Relaxed structures: amorphous Ge18Si9Te59.9Se13.1

A learned potential made each cell by melting and quenching, and set its density. DFT then relaxed only the atoms.

A cell of the glass (Ge14Se10Si7Te47), relaxed in r2SCAN-D3:
78
Lattice="14 0 0 0 14 0 0 0 14" pbc="T T T"
Se 7.732 13.704 0.242
Ge 12.606 8.727 0.337
Te 7.222 7.117 0.386
Si 4.007 11.233 0.828
Te 8.285 3.66 0.857
Te 11.769 6.37 1.161
Se 8.922 10.331 1.233
Te 3.847 8.735 1.426
Se 2.111 12.304 1.417
Ge 6.89 1.503 1.51
Te 4.245 1.686 1.472
Te 13.1 2.951 1.643
Ge 6.585 9.176 2.04
Te 13.292 0.29 2.309
Te 12.616 10.474 2.271
Ge 8.146 12.59 2.371
Te 5.504 11.657 2.799
Si 10.312 9.771 2.948
Te 1.251 6.217 2.988
Te 10.591 0.278 3.127
Te 10.232 7.25 3.299
Te 4.853 4.497 3.533
Se 7.511 1.147 3.791
Ge 0.262 3.902 3.76
Te 6.953 7.915 4.332
Te 1.737 1.848 4.712
Ge 3.254 6.17 4.666
Te 8.889 3.876 5.103
Te 4.436 8.505 5.234
Te 1.245 9.081 5.183
Te 9.522 10.645 5.186
Si 10.813 12.85 5.28
Se 12.553 4.249 5.384
Ge 6.326 3.958 5.617
Ge 13.166 1.208 5.88
Te 13.13 12.416 6.001
Te 5.708 1.471 6.229
Te 6.071 11.788 6.232
Te 12.846 8.463 6.328
Te 3.381 12.645 6.558
Se 9.671 0.283 6.67
Te 9.699 6.037 6.774
Ge 13.409 5.937 6.881
Te 2.117 5.535 7.119
Ge 2.012 2.796 7.187
Te 5.855 5.628 7.538
Te 2.159 10.451 7.481
Te 6.224 9.881 8.142
Te 0.05 1.746 8.409
Te 4.148 2.025 8.442
Si 8.124 5.108 8.527
Se 8.606 2.907 8.88
Ge 9.666 13.315 8.885
Se 9.982 10.964 9.048
Te 12.149 5.481 9.128
Si 7.784 11.07 9.721
Se 7.463 13.33 9.838
Te 1.406 7.879 10.049
Te 11.303 0.733 10.333
Te 0.555 11.628 10.642
Te 0.395 5.434 10.781
Te 8.115 6.004 10.87
Te 3.998 4.17 10.985
Si 8.06 3.482 11.058
Te 4.899 8.717 11.155
Si 0.044 9.395 11.539
Te 5.9 2.376 11.788
Te 7.52 9.641 11.782
Te 11.568 8.984 11.987
Te 1.14 0.996 12.541
Te 4.49 12.181 12.572
Te 11.273 13.269 12.62
Te 9.692 2.566 12.753
Ge 13.863 12.65 13.077
Te 3.27 5.331 13.376
Ge 4.853 7.357 13.376
Se 0.867 8.834 13.621
Ge 3.073 13.966 13.878

A cell of the glass (Ge14Se11Si7Te47), relaxed in r2SCAN-D3:
79
Lattice="14.0573 0 0 0 14.0573 0 0 0 14.0573" pbc="T T T"
Te 10.379 9.707 0.093
Ge 2.129 5.495 0.34
Te 4.723 2.585 0.79
Te 8.146 8.095 0.768
Te 0.157 7.121 0.961
Te 7.446 1.599 1.082
Ge 10.092 4.71 1.17
Te 2.603 9.808 1.166
Ge 0.291 11.019 1.241
Ge 3.422 12.281 1.189
Te 4.385 6.543 1.258
Te 1.8 3.192 1.474
Se 12.308 3.565 1.672
Te 1.17 13.478 1.663
Si 6.438 11.286 2.222
Si 4.923 4.435 2.546
Si 12.81 5.606 2.504
Se 10.815 6.638 2.553
Te 8.859 11.863 2.637
Se 4.957 12.876 2.939
Te 12.552 10.221 2.962
Te 7.229 4.794 3.512
Te 5.883 9.248 3.628
Te 7.5 2.032 3.776
Te 12.051 0.073 4.127
Te 3.218 3.84 4.349
Se 13.988 5.7 4.439
Te 0.183 1.584 4.63
Te 1.815 11.687 5.01
Te 8.053 12.695 5.129
Si 13.477 10.94 5.204
Te 10.537 3.626 5.401
Te 10.564 8.287 5.529
Ge 13.143 3.768 5.584
Ge 6.764 10.463 5.758
Te 2.713 7.826 6.015
Se 12.048 12.518 6.086
Te 4.735 4.552 6.673
Te 12.981 8.98 6.749
Ge 2.766 10.211 6.935
Te 8.27 8.699 7.005
Te 6.52 1.174 7.185
Te 5.056 11.343 7.547
Ge 10.209 3.972 7.92
Te 2.471 1.348 7.977
Te 13.967 3.926 8.072
Ge 3.103 6.255 8.192
Te 7.848 4.74 8.644
Ge 4.754 2.674 8.653
Te 11.943 5.675 8.808
Te 1.144 10.714 8.943
Te 10.625 1.495 8.965
Te 5.433 7.368 9.118
Ge 8.036 0.622 9.164
Te 8.151 12.119 9.447
Si 1.863 0.208 10.144
Te 10.99 9.37 10.124
Se 13.63 13.949 10.093
Te 8.523 8.139 10.562
Te 2.951 12.004 10.628
Ge 8.26 3.821 11.043
Te 1.748 7.72 11.103
Te 10.471 11.947 11.062
Te 6.995 1.559 11.395
Ge 10.561 2.681 11.37
Te 4.325 8.583 11.351
Se 12.834 3.343 11.696
Te 2.184 5.103 11.828
Si 13.736 1.243 11.929
Se 1.943 1.449 12.139
Se 7.116 5.158 12.621
Si 8.701 6.825 12.733
Ge 12.164 8.325 12.733
Se 10.721 5.811 12.921
Te 13.308 10.917 12.876
Te 9.946 0.659 12.978
Te 4.977 12.91 13.253
Te 12.551 0.252 13.961
Se 6.239 10.747 14.014

A cell of the glass (Ge14Se10Si7Te47), relaxed in r2SCAN-D3:
78
Lattice="14 0 0 0 14 0 0 0 14" pbc="T T T"
Si 0.027 7.878 0.017
Te 8.068 12.299 0.018
Te 7.48 5.858 0.116
Te 2.648 12.995 0.214
Se 1.622 9.48 0.452
Te 5.021 2.039 0.553
Te 5.879 10.803 0.765
Te 11.741 8.386 0.938
Se 0.473 5.863 1.032
Si 9.151 11.658 2.22
Ge 11.51 12.219 2.206
Te 10.889 4.336 2.373
Ge 12.525 6.296 2.388
Te 5.187 7.2 2.464
Te 11.409 0.782 2.576
Te 8.732 9.195 2.636
Ge 8.585 5.656 2.958
Te 7.447 3.196 3.329
Te 3.551 5.198 3.297
Te 5.48 11.785 3.504
Te 2.611 10.093 3.695
Te 1.614 12.736 3.741
Te 12.761 10.619 3.831
Te 7.933 13.155 3.874
Te 0.61 2.095 4.132
Se 4.343 1.524 4.408
Si 5.246 3.653 4.426
Te 13.644 6.837 4.68
Te 10.416 9.528 4.861
Ge 12.331 1.148 5.01
Te 6.233 8.2 4.979
Ge 2.514 1.935 5.903
Te 10.201 2.189 6.033
Te 9.38 5.851 6.143
Ge 3.227 10.102 6.249
Ge 0.78 12.748 6.243
Se 5.502 4.197 6.644
Ge 11.948 6.243 6.589
Ge 9.182 11.989 6.649
Se 12.51 13.391 6.567
Te 4.987 12.017 6.719
Te 3.983 7.71 6.845
Te 2.967 4.256 7.002
Te 7.14 10.154 7.155
Se 2.126 0.265 7.52
Te 0.942 10.496 7.452
Ge 9.153 8.036 7.734
Te 13.123 4.365 7.988
Te 7.608 13.924 7.986
Si 11.117 2.904 8.26
Te 11.722 8.177 8.333
Te 1.688 7.35 8.815
Te 10.449 11.199 9.138
Se 9.188 3.75 9.234
Te 7.843 6.727 9.917
Te 11.915 1.411 10.143
Te 3.388 5.635 10.109
Te 8.614 12.871 10.286
Te 4.557 0.119 10.727
Te 3.613 10.415 10.831
Se 0.634 13.032 11.117
Se 5.685 3.544 11.212
Te 7.113 9.115 11.183
Ge 10.316 3.101 11.277
Se 0.085 7.919 11.718
Si 2.809 12.618 11.724
Te 1.709 3.06 11.849
Te 11.549 5.219 12.109
Si 4.095 2.14 12.186
Ge 9.299 6.477 12.204
Ge 2.266 8.741 12.287
Te 9.585 9.034 12.532
Te 3.831 6.75 12.668
Te 8.911 1.85 13.068
Ge 6.844 3.409 13.314
Si 0.31 13.571 13.334
Te 12.313 12.03 13.715
Te 13.995 2.028 13.82

A cell of the glass (Ge14Se10Si7Te46), relaxed in r2SCAN-D3:
77
Lattice="13.9332 0 0 0 13.9332 0 0 0 13.9332" pbc="T T T"
Te 8.736 13.262 0.184
Te 4.77 13.823 0.221
Se 2.015 3.007 0.293
Si 8.06 5.266 0.31
Te 12.673 5.282 0.316
Ge 5.046 7.545 0.469
Te 9.226 3.007 0.686
Te 8.588 9.261 1.339
Si 3.111 4.722 1.369
Te 0.71 13.737 1.493
Si 0.321 3.836 1.618
Si 6.395 6.031 1.844
Te 4.482 9.683 1.821
Si 11.187 4.046 1.919
Ge 13.417 10.75 2.031
Se 5.17 4.095 2.144
Se 12.699 2.434 2.594
Te 12.446 8.318 2.678
Te 11.375 12.208 2.731
Se 1.656 4.932 3.139
Ge 6.672 9.216 3.078
Ge 10.384 9.814 3.179
Te 8.128 1.406 3.541
Ge 2.014 12.789 3.532
Te 4.657 13.1 3.476
Se 1.302 10.518 3.592
Te 10.262 5.306 3.9
Se 6.554 6.961 3.927
Te 7.302 11.069 4.766
Ge 9.485 3.083 5.062
Te 9.51 9.484 5.618
Te 0.997 13.869 5.642
Te 1.988 7.43 5.791
Ge 7.302 0.969 5.989
Te 4.7 0.377 6.09
Te 11.622 1.947 6.062
Te 13.316 11.608 6.217
Te 12.305 8.3 6.27
Te 4.6 9.979 6.331
Te 0.102 5.608 6.597
Te 7.736 3.34 7
Te 2.039 3.574 7.094
Te 4.942 5.859 7.219
Te 8.462 13.029 7.429
Te 2.243 9.389 7.68
Te 6.221 8.235 7.818
Ge 10.619 0.508 7.985
Te 12.466 12.648 8.611
Te 11.461 8.508 8.944
Te 5.037 13.193 8.887
Te 2.246 12.89 9.14
Te 8.467 6.124 9.459
Ge 1.805 3.969 9.644
Ge 4.457 5.499 9.8
Te 12.309 5.658 9.95
Se 2.205 6.311 10.059
Te 13.756 9.53 10.14
Te 10.311 1.943 10.251
Te 4.058 2.987 10.492
Te 7.651 1.468 10.603
Te 13.534 3.089 10.674
Te 9.143 11.317 10.696
Ge 6.429 6.317 11.072
Te 1.589 0.517 11.266
Ge 10.066 4.927 11.259
Te 5.442 12.419 11.829
Si 7.918 13.168 11.792
Te 6.061 8.584 12.251
Se 6.526 4.547 12.667
Te 13.048 8.605 12.673
Te 12.458 12.765 12.682
Se 2.09 10.766 13.113
Te 9.739 6.82 13.276
Ge 10.277 11.175 13.257
Ge 2.328 13.126 13.471
Si 13.773 10.857 13.552
Se 3.053 6.42 13.802

A cell of the glass (Ge15Se11Si7Te49), relaxed in r2SCAN-D3:
82
Lattice="14.2332 0 0 0 14.2332 0 0 0 14.2332" pbc="T T T"
Te 2.299 7.911 0.163
Ge 11.426 8.005 0.164
Te 5.463 1.167 0.723
Te 1.781 5.247 0.657
Te 12.497 12.443 0.796
Te 5.484 10.54 0.946
Ge 9.499 4.852 0.971
Te 5.883 6.473 1.111
Te 8.835 13.171 1.137
Ge 6.232 12.982 1.531
Te 2.872 1.081 1.591
Se 10.061 2.651 1.708
Te 2.177 11.273 2.312
Te 12.434 8.412 2.494
Ge 11.746 10.903 2.711
Te 3.016 4.91 3.134
Se 8.87 5.693 3.11
Te 14.063 0.427 3.206
Te 9.225 11.373 3.181
Si 9.382 3.539 3.713
Se 5.795 13.042 3.89
Si 0.741 12.401 4.06
Ge 3.915 11.576 4.238
Te 0.575 4.385 4.332
Se 6.535 8.824 4.537
Se 7.517 2.556 4.606
Te 13.018 11.147 5.015
Ge 0.74 1.886 5.148
Se 11.177 3.91 5.102
Se 10.532 0.2 5.172
Te 3.243 1.459 5.649
Si 4.701 9.711 5.59
Se 10.296 8 5.711
Te 2.7 8.135 5.694
Se 2.283 12.58 5.768
Ge 8.451 0.967 6.163
Ge 8.175 8.861 6.316
Si 11.258 2.021 6.394
Te 3.356 4.131 6.463
Se 8.914 11.097 6.696
Ge 13.51 1.567 7.156
Te 6.323 14.056 7.233
Te 13.013 5.972 7.4
Ge 10.58 6.789 7.794
Te 8.489 5.202 7.852
Te 13.213 13.313 7.945
Te 5.014 10.48 7.982
Si 7.192 11.811 7.978
Te 9.568 2.045 8.261
Te 5.439 3.57 8.286
Te 7.252 7.632 8.412
Te 2.249 7.885 8.393
Te 0.201 9.704 8.866
Te 0.459 2.711 9.22
Te 3.293 0.375 9.326
Si 13.239 4.779 9.586
Te 4.855 5.801 9.789
Ge 2.035 12.142 9.867
Te 10.467 8.117 10.048
Te 8.253 11.38 10.208
Ge 13.043 8.167 10.503
Te 11.162 4.012 10.717
Te 13.873 13.211 10.666
Te 6.741 1.94 10.789
Ge 12.635 1.791 11.222
Te 0.38 6.175 11.188
Te 6.312 12.773 11.57
Te 5.625 8.472 11.657
Te 10.613 0.094 11.911
Te 4.057 1.111 11.889
Te 3.735 4.837 12.236
Te 2.426 11.323 12.464
Ge 4.956 10.823 12.639
Te 8.647 1.79 12.801
Te 13.241 9.285 12.893
Ge 11.189 11.199 12.905
Te 14.014 2.528 13.341
Si 4.421 7.031 13.349
Te 1.453 0.268 13.395
Te 7.366 4.82 13.678
Te 9.366 9.4 13.861
Se 11.526 5.629 14.192

A cell of the glass (Ge14Se10Si7Te47), relaxed in r2SCAN-D3:
78
Lattice="14 0 0 0 14 0 0 0 14" pbc="T T T"
Te 13.146 12.356 0.148
Te 1.57 0.846 0.228
Te 4.832 12.48 0.248
Se 0.612 9.053 0.325
Te 11.867 2.299 0.497
Se 10.719 9.277 0.566
Te 9.111 13.086 1.085
Te 3.334 4.65 1.193
Si 11.339 7.154 1.162
Si 12.772 10.14 1.208
Te 9.453 5.545 1.523
Ge 11.542 13.897 1.517
Te 6.106 7.781 1.674
Ge 1.617 2.796 1.976
Te 5.49 3.039 1.98
Te 8.277 1.34 2.337
Te 13.148 3.519 2.579
Te 12.708 7.317 3.29
Te 8.182 7 3.441
Te 2.818 9.84 3.386
Si 5.26 9.173 3.563
Te 3.076 12.6 3.552
Te 12.835 10.072 3.694
Te 1.957 5.873 3.9
Te 6.874 11.079 3.935
Se 2.406 1.842 4.059
Te 12.25 13.921 4.06
Te 5.796 4.236 4.536
Ge 8.452 0.628 4.872
Ge 3.311 3.867 5.005
Te 10.109 12.576 5.045
Ge 5.05 12.311 5.258
Se 5.424 7.779 5.39
Te 9.498 2.978 5.458
Te 6.135 0.502 6.118
Te 12.533 4.772 6.249
Te 0.715 6.436 6.341
Te 10.134 6.472 6.485
Te 0.969 13.764 6.738
Te 11.395 8.832 6.919
Se 4.075 11.019 7.052
Ge 0.275 2.342 7.231
Si 5.394 9.154 7.229
Te 2.685 3.725 7.592
Si 9.032 3.045 7.934
Te 0.783 10.008 7.881
Te 7.745 9.66 7.99
Se 7.239 4.378 8.427
Te 4.217 7.468 8.647
Se 8.705 0.919 8.677
Te 4.107 1.434 8.673
Ge 0.174 12.389 8.783
Ge 12.907 8.606 9.02
Se 10.905 3.638 9.124
Te 11.563 12.547 9.067
Te 13.599 6.131 9.567
Te 0.019 2.304 9.889
Te 5.455 12.773 9.931
Ge 2.176 0.979 10.384
Si 7.715 8.788 10.376
Ge 10.045 1.831 10.455
Ge 7.806 5.005 10.693
Te 9.454 7.022 10.834
Ge 5.501 7.882 10.846
Te 1.61 12.528 10.948
Te 1.47 7.106 11.313
Te 12.113 9.578 11.306
Te 6.859 0.664 11.409
Te 11.32 13.809 11.479
Te 5.609 5.537 11.963
Te 8.15 10.609 12.053
Ge 5.622 11.294 12.102
Se 4.253 9.334 12.248
Te 8.785 3.177 12.325
Te 3.27 2.139 12.494
Si 13.538 7.942 12.651
Se 12.423 6.1 13.437
Ge 5.508 0.951 13.639
